Relaxed point defects in Co3Pd (P63/mmc)

Each is one defect in a periodic cell, named by the atoms that it adds and removes. Nearby atoms may have rearranged, and its site needn't be the most stable one. Unless it was free, the lattice is the bulk crystal's, which may come from another functional.

Nb in place of one Co atom (Co47NbPd16, net moment 91.9 μB), relaxed in r2SCAN:
64
Lattice="-2.5862 4.4794 8.2115 2.5862 -4.4794 8.2115 10.3448 0 0" pbc="T T T"
Co 1.204 -0.697 3.073
Co 3.965 -0.699 3.073
Co 6.383 -0.69 3.067
Co 9.136 -0.689 3.067
Co 0.003 1.42 3.084
Co 5.169 1.422 3.09
Pd 2.585 1.459 3.119
Pd 7.76 1.504 3.058
Pd 2.576 -1.494 5.1
Pd 7.766 -1.507 5.079
Co 5.175 -1.399 5.14
Co 10.341 -1.399 5.145
Co 1.19 0.698 5.139
Co 3.98 0.7 5.124
Co 6.401 0.706 5.101
Co 9.118 0.703 5.116
Pd 5.171 -3.02 7.145
Co 3.903 -0.697 7.131
Co 6.447 -0.697 7.121
Co 2.589 -3.06 7.181
Co 7.755 -3.058 7.175
Pd 10.346 -2.975 7.207
Co 1.222 -0.699 7.174
Co 9.117 -0.699 7.166
Co 5.176 1.347 7.22
Co -0.003 1.392 7.195
Pd 2.582 1.504 7.157
Pd 7.763 1.508 7.16
Co -1.382 3.782 7.191
Co 1.379 3.78 7.191
Co 3.797 3.79 7.198
Co 6.55 3.791 7.197
Co 3.777 -3.819 9.238
Co 6.571 -3.824 9.238
Co 8.973 -3.788 9.238
Co 11.717 -3.785 9.238
Pd 2.545 -1.492 9.238
Pd 7.802 -1.495 9.238
Nb 5.176 -1.43 9.238
Co 10.345 -1.369 9.238
Co 1.229 0.715 9.238
Co 9.114 0.712 9.238
Co 3.898 0.759 9.238
Co 6.451 0.757 9.238
Pd -0.001 2.983 9.238
Co 2.587 3.046 9.238
Pd 5.173 2.99 9.238
Co 7.758 3.052 9.238
Co 1.222 -0.699 11.302
Co 3.903 -0.697 11.345
Co 9.117 -0.699 11.31
Co 5.176 1.347 11.256
Co -0.003 1.392 11.281
Pd 2.582 1.504 11.319
Pd 7.763 1.508 11.316
Co 6.447 -0.697 11.355
Co 5.175 -1.399 13.336
Co 10.341 -1.399 13.331
Co 1.19 0.698 13.337
Pd 2.576 -1.494 13.376
Pd 7.766 -1.507 13.397
Co 3.98 0.7 13.351
Co 6.401 0.706 13.374
Co 9.118 0.703 13.36

Nb in place of one Pd atom (Co48NbPd15, net moment 92.3 μB), relaxed in r2SCAN:
64
Lattice="-2.5862 4.4794 8.2115 2.5862 -4.4794 8.2115 10.3448 0 0" pbc="T T T"
Co 1.213 -0.705 3.081
Co 3.956 -0.702 3.082
Co 6.39 -0.703 3.079
Co 9.129 -0.705 3.078
Co -0.001 1.394 3.096
Co 5.173 1.406 3.079
Pd 2.573 1.503 3.064
Pd 7.771 1.5 3.067
Pd 2.586 -1.493 5.137
Pd 7.758 -1.494 5.132
Co 5.175 -1.415 5.118
Co 10.341 -1.404 5.132
Co 1.229 0.71 5.132
Co 3.948 0.71 5.118
Co 6.383 0.699 5.118
Co 9.127 0.699 5.132
Co 2.585 -3.085 7.168
Co 7.759 -3.074 7.186
Pd 5.159 -2.976 7.2
Pd 10.357 -2.979 7.198
Co 1.207 -0.698 7.168
Co 3.966 -0.696 7.164
Co 6.39 -0.699 7.185
Co 9.126 -0.7 7.187
Co -0.004 1.403 7.183
Co 5.176 1.404 7.185
Pd 2.589 1.477 7.2
Pd 7.756 1.492 7.166
Co -1.373 3.775 7.183
Co 1.37 3.777 7.182
Co 3.804 3.777 7.186
Co 6.543 3.774 7.187
Co 3.811 -3.806 9.238
Co 6.546 -3.781 9.238
Co 8.97 -3.78 9.238
Co 11.709 -3.803 9.238
Nb 2.59 -1.491 9.238
Pd 7.759 -1.497 9.238
Co 5.201 -1.394 9.238
Co 10.319 -1.396 9.238
Co 1.196 0.724 9.238
Co 3.979 0.722 9.238
Co 6.406 0.712 9.238
Co 9.112 0.713 9.238
Pd 0.002 2.988 9.238
Pd 5.17 2.989 9.238
Co 2.585 3.079 9.238
Co 7.76 3.055 9.238
Co 1.207 -0.698 11.308
Co 3.966 -0.696 11.312
Co 6.39 -0.699 11.291
Co 9.126 -0.7 11.289
Co -0.004 1.403 11.293
Co 5.176 1.404 11.291
Pd 2.589 1.477 11.276
Pd 7.756 1.492 11.31
Pd 2.586 -1.493 13.339
Pd 7.758 -1.494 13.344
Co 10.341 -1.404 13.344
Co 1.229 0.71 13.344
Co 9.127 0.699 13.344
Co 5.175 -1.415 13.358
Co 3.948 0.71 13.358
Co 6.383 0.699 13.358
